Relaxed surfaces of TaCrO4 (P2/c)

Miller indices refer to the conventional cell with roughly a = 4.6 Å, b = 5.6 Å, c = 5.0 Å, beta = 89.0°. A slab's termination, or an adsorbate's site, needn't be the most stable one. Unless it was free, the lattice is the bulk crystal's, which may come from another functional.

A (11-1) slab (16 Cr, 64 O and 16 Ta atoms), relaxed in r2SCAN:
96
Lattice="7.4949 0 0 0.7312 11.8528 0 0 0 25.9658" pbc="T T F"
O 5.569 5.148 7.547
O 2.187 11.074 7.547
O 6.671 2.766 7.831
O 3.289 8.693 7.831
O 2.768 5.912 7.858
O 6.881 11.839 7.858
Cr 5.218 1.58 8.39
O 3.861 3.074 8.419
Cr 1.837 7.506 8.39
O 7.974 9.001 8.419
O 3.554 0.502 8.547
O 7.667 6.429 8.547
Ta 7.119 4.408 8.567
Ta 3.737 10.334 8.567
Ta 4.097 5.008 8.707
Ta 0.716 10.934 8.707
Cr 2.346 1.984 9.014
Cr 6.459 7.911 9.014
O 1.331 3.695 9.289
O 5.445 9.622 9.289
O 0.754 0.893 9.54
O 4.867 6.819 9.54
O 5.967 4.357 9.994
O 2.585 10.284 9.994
O 5.582 1.537 10.291
O 2.2 7.464 10.291
O 3.356 5.059 10.613
O 7.469 10.986 10.613
O 2.855 2.233 10.823
O 6.968 8.16 10.823
Cr 1.845 3.912 11.196
Cr 5.958 9.838 11.196
Ta 7.395 0.959 11.287
Ta 4.013 6.886 11.287
O 0.567 5.417 11.426
O 4.68 11.344 11.426
O 0.202 2.841 11.618
O 4.315 8.767 11.618
Ta 4.303 1.337 11.781
Ta 0.921 7.263 11.781
Cr 6.441 4.356 11.879
Cr 3.059 10.282 11.879
O 1.337 0.126 12.216
O 5.45 6.052 12.216
O 4.901 3.248 12.455
O 1.52 9.174 12.455
O 6.032 0.831 12.75
O 2.65 6.757 12.75
O 2.26 3.901 13.216
O 6.373 9.827 13.216
O 3.39 1.484 13.511
O 7.503 7.41 13.511
O 6.955 4.606 13.749
O 3.573 10.532 13.749
Cr 1.851 0.376 14.087
Cr 5.964 6.302 14.087
Ta 3.989 3.395 14.184
Ta 0.607 9.321 14.184
O 0.595 1.89 14.347
O 4.708 7.817 14.347
O 4.343 5.241 14.54
O 0.961 11.167 14.54
Ta 0.897 3.772 14.679
Ta 5.01 9.699 14.679
Cr 6.447 0.82 14.77
Cr 3.065 6.746 14.77
O 5.437 2.498 15.143
O 2.055 8.425 15.143
O 1.554 5.599 15.352
O 5.667 11.525 15.352
O 2.71 3.194 15.675
O 6.823 9.121 15.675
O 2.325 0.374 15.972
O 6.438 6.301 15.972
O 7.537 3.839 16.426
O 4.155 9.765 16.426
O 6.96 1.036 16.677
O 3.578 6.963 16.677
Cr 5.945 2.747 16.952
Cr 2.564 8.673 16.952
Ta 0.812 5.65 17.259
Ta 4.926 11.577 17.259
Ta 1.172 0.324 17.399
O 4.737 4.229 17.419
Ta 5.286 6.25 17.399
O 1.356 10.156 17.419
O 4.43 1.657 17.547
O 1.048 7.584 17.547
Cr 3.073 3.152 17.576
Cr 7.186 9.078 17.576
O 1.621 1.965 18.134
O 2.142 4.745 18.108
O 5.734 7.892 18.134
O 6.255 10.672 18.108
O 6.836 5.51 18.419
O 3.454 11.436 18.419

A (010) slab (8 Cr, 32 O and 8 Ta atoms), relaxed in r2SCAN:
48
Lattice="5.0101 0 0 -0.098 9.1574 0 0 0 24.7799" pbc="T T F"
O 2.75 1.151 7.461
O 4.716 3.428 7.461
O 2.701 5.729 7.461
O 4.667 8.007 7.461
Cr 1.228 2.289 7.854
Cr 1.179 6.868 7.854
Ta 3.758 0 8.533
Ta 3.709 4.579 8.533
O 0.378 1.077 8.969
O 2.078 3.501 8.969
O 0.329 5.656 8.969
O 2.029 8.08 8.969
O 2.883 1.024 10.237
O 4.583 3.554 10.237
O 2.834 5.603 10.237
O 4.534 8.133 10.237
Ta 1.253 0 10.607
Ta 1.204 4.579 10.607
Cr 3.733 2.289 11.537
Cr 3.684 6.868 11.537
O 0.396 1.244 11.767
O 2.06 3.335 11.767
O 0.347 5.822 11.767
O 2.011 7.914 11.767
O 2.901 1.244 13.013
O 4.565 3.335 13.013
O 2.852 5.822 13.013
O 4.516 7.914 13.013
Cr 1.228 2.289 13.243
Cr 1.179 6.868 13.243
Ta 3.758 0 14.173
Ta 3.709 4.579 14.173
O 0.378 1.024 14.543
O 2.078 3.554 14.543
O 0.329 5.603 14.543
O 2.029 8.133 14.543
O 2.883 1.077 15.81
O 4.583 3.501 15.81
O 2.834 5.656 15.81
O 4.534 8.08 15.81
Ta 1.253 0 16.247
Ta 1.204 4.579 16.247
Cr 3.733 2.289 16.926
Cr 3.684 6.868 16.926
O 0.245 1.151 17.319
O 2.211 3.428 17.319
O 0.196 5.729 17.319
O 2.162 8.007 17.319

A (011) slab (12 Cr, 48 O and 12 Ta atoms), relaxed in r2SCAN:
72
Lattice="7.4949 0 0 -0.0655 9.1577 0 0 0 25.8214" pbc="T T F"
O 4.174 0.893 7.512
O 4.141 5.472 7.512
Cr 5.514 2.176 7.92
O 6.929 3.448 7.934
Cr 5.481 6.755 7.92
O 6.896 8.027 7.934
O 1.523 0.762 8.328
O 1.49 5.341 8.328
Ta 3.222 0.12 8.94
Ta 3.19 4.699 8.94
O 4.514 3.232 9.074
O 4.481 7.81 9.074
Ta 0.122 4.412 9.346
Ta 0.089 8.991 9.346
O 6.222 1.247 9.358
O 6.189 5.826 9.358
O 1.831 3.409 9.847
O 1.798 7.988 9.847
O 3.552 1.205 10.394
O 3.519 5.784 10.394
Cr 5.198 2.29 10.74
Cr 5.165 6.869 10.74
O 6.717 3.527 10.892
O 6.684 8.106 10.892
O 0.766 1.016 11.145
O 0.733 5.595 11.145
Cr 2.255 2.294 11.437
Cr 2.222 6.873 11.437
O 3.91 3.35 11.795
O 3.877 7.928 11.795
O 5.612 1.054 12.207
O 5.58 5.633 12.207
Ta 7.387 0.045 12.565
Ta 7.354 4.624 12.565
O 1.289 3.346 12.779
O 1.256 7.925 12.779
O 2.824 1.262 13.042
O 2.791 5.841 13.042
Ta 4.221 4.563 13.256
Ta 4.188 9.142 13.256
O 5.996 3.555 13.615
O 5.963 8.133 13.615
O 0.203 1.259 14.027
O 0.171 5.838 14.027
Cr 1.858 2.315 14.384
Cr 1.826 6.893 14.384
O 3.347 3.593 14.676
O 3.315 8.172 14.676
O 4.891 1.081 14.929
O 4.858 5.66 14.929
Cr 6.41 2.318 15.081
Cr 6.378 6.897 15.081
O 0.561 3.404 15.428
O 0.528 7.983 15.428
O 2.282 1.2 15.974
O 2.25 5.779 15.974
Ta 3.992 0.196 16.475
O 5.386 3.362 16.463
Ta 3.959 4.775 16.475
O 5.353 7.941 16.463
O 7.094 1.377 16.748
O 7.061 5.956 16.748
Ta 0.891 4.488 16.881
Ta 0.858 9.067 16.881
O 2.59 3.846 17.493
O 2.557 8.425 17.493
O 4.679 1.16 17.888
Cr 6.094 2.433 17.901
O 4.646 5.739 17.888
Cr 6.061 7.011 17.901
O 7.434 3.716 18.309
O 7.401 8.295 18.309

A (110) slab (12 Cr, 48 O and 12 Ta atoms), relaxed in r2SCAN:
72
Lattice="5.0101 0 0 -0.098 14.4274 0 0 0 24.7183" pbc="T T F"
O 1.549 1.629 7.115
O 0.981 5.058 7.067
O 1.5 8.843 7.115
O 0.932 12.271 7.067
Cr 1.297 6.944 7.609
Cr 1.248 14.158 7.609
Ta 1.059 3.318 7.823
Ta 1.01 10.532 7.823
O 2.953 6.437 8.21
O 2.904 13.651 8.21
O 4.385 2.885 8.323
O 4.336 10.098 8.323
O 0.452 0.088 9.282
O 0.403 7.302 9.282
O 2.02 3.701 9.405
O 1.971 10.915 9.405
Ta 3.707 6.469 9.905
Ta 3.658 13.683 9.905
Cr 3.705 2.972 10.104
Cr 3.656 10.186 10.104
O 2.908 1.149 10.173
O 4.556 4.765 10.192
O 2.859 8.362 10.173
O 4.507 11.978 10.192
O 2.073 6.036 10.947
O 2.024 13.249 10.947
O 0.391 2.423 10.995
O 0.342 9.637 10.995
Cr 1.2 4.242 11.139
Cr 1.151 11.456 11.139
Ta 1.27 0.723 11.193
Ta 1.221 7.936 11.193
O 2.874 3.442 11.848
O 4.589 7.051 11.765
O 2.825 10.656 11.848
O 4.54 14.265 11.765
O 2.136 0.865 12.871
O 2.087 8.079 12.871
O 0.372 4.47 12.953
O 0.323 11.683 12.953
Ta 3.74 3.585 13.526
Ta 3.691 10.798 13.526
Cr 3.811 0.066 13.579
Cr 3.762 7.279 13.579
O 4.619 1.885 13.724
O 4.57 9.098 13.724
O 2.888 5.486 13.771
O 2.839 12.699 13.771
O 2.102 3.159 14.545
O 0.405 6.757 14.526
O 2.053 10.373 14.545
O 0.356 13.97 14.526
Cr 1.305 1.336 14.614
Cr 1.256 8.549 14.614
Ta 1.255 5.052 14.813
Ta 1.206 12.266 14.813
O 2.99 0.607 15.313
O 2.941 7.82 15.313
O 4.558 4.219 15.436
O 4.509 11.433 15.436
O 0.626 1.423 16.395
O 0.577 8.636 16.395
O 2.008 5.084 16.509
O 1.959 12.298 16.509
Ta 3.951 0.989 16.895
Ta 3.902 8.203 16.895
Cr 3.665 4.577 17.11
Cr 3.616 11.791 17.11
O 3.461 2.678 17.603
O 3.412 9.892 17.603
O 3.98 6.463 17.651
O 3.931 13.677 17.651
